Computed properties of AuRhGeSeS3 (C2/m)

AuRhGeSeS3 was modelled from AgRhGeS4 (Imma; itself a constructed crystal) by replacing Ag by Au, then replacing 25% of the S by Se in an ordered pattern.

Method
We optimised the atoms and lattice with plane-wave HSE06 in VASP, keeping the symmetry. For comparison we relaxed it with r2SCAN (VASP) and the machine-learned potential MACE-MPA-0.

Computing times, on virtual CPUs of a shared AMD EPYC server
Method | k-points | One run
HSE06 (VASP) | 2×2×2 | 11 min on 16 CPUs
r2SCAN (VASP) | 5×5×5 | 4.3 min on 8 CPUs
G0W0@r2SCAN (VASP) | 3×3×3 | 55 min on 16 CPUs
evGW0@r2SCAN (VASP) | 2×2×2 | 36 min on 16 CPUs
MACE-MPA-0 | n/a | 1.2 s on 1 CPU
One run is the wall time to compute the 14-atom cell from scratch, at fixed geometry with those k-points, plus any analysis of its bands, orbitals and charges, which differs between methods. Semilocal runs correct the energies, forces and stresses of HSE06 (VASP) for a coarse k-mesh, and a single run's time leaves them out.

The formation energy's elemental references include the S8 molecule. The HSE06 k-mesh is coarse, which can put its gap about 0.05 eV off.

Structure
The crystal is monoclinic, C2/m (No. 12), with a = 12.409 Å, b = 7.262 Å, c = 7.274 Å, β = 125.6°. Its sites are Se 4i (0.2445, 0, 0.252); S 4i (0.2352, 0, 0.710), 8j (0.0152, 0.210, 0.263); Ge 4f (1/4, 1/4, 1/2); Rh 2a (0, 0, 0), 2c (0, 0, 1/2); Au 4i (0.4023, 0, 0.120). Ge has 4 S at 2.39 to 2.45 and 2 Se at 2.53 Å; Au has 3 S at 2.40 to 2.45 and 1 Se at 2.64 Å.

Properties
Property | HSE06 | r2SCAN | MACE-MPA-0
Band gap (eV) | 0.99 | 0.32 | n/a
Formation energy (eV/atom) | −0.408 | −0.392 | −0.269
Volume per atom (Å³) | 19.03 | 19.24 | 19.90
Bulk modulus (GPa) | n/a | n/a | 85
Harmonic-mean hole mass (m_e) | n/a | 0.72 | n/a

In HSE06 the gap is indirect; the valence edge is mainly Se p and Au d. The self-consistent evGW0@r2SCAN in the program VASP gives a band gap of 1.01 eV.

Stability
At 0 K, MACE-MPA-0 finds no imaginary vibration at the zone centre. Its HSE06 energy of mixing from AuRhGeS4 and AuRhGeSe4 in the Imma structure is +10 meV/atom.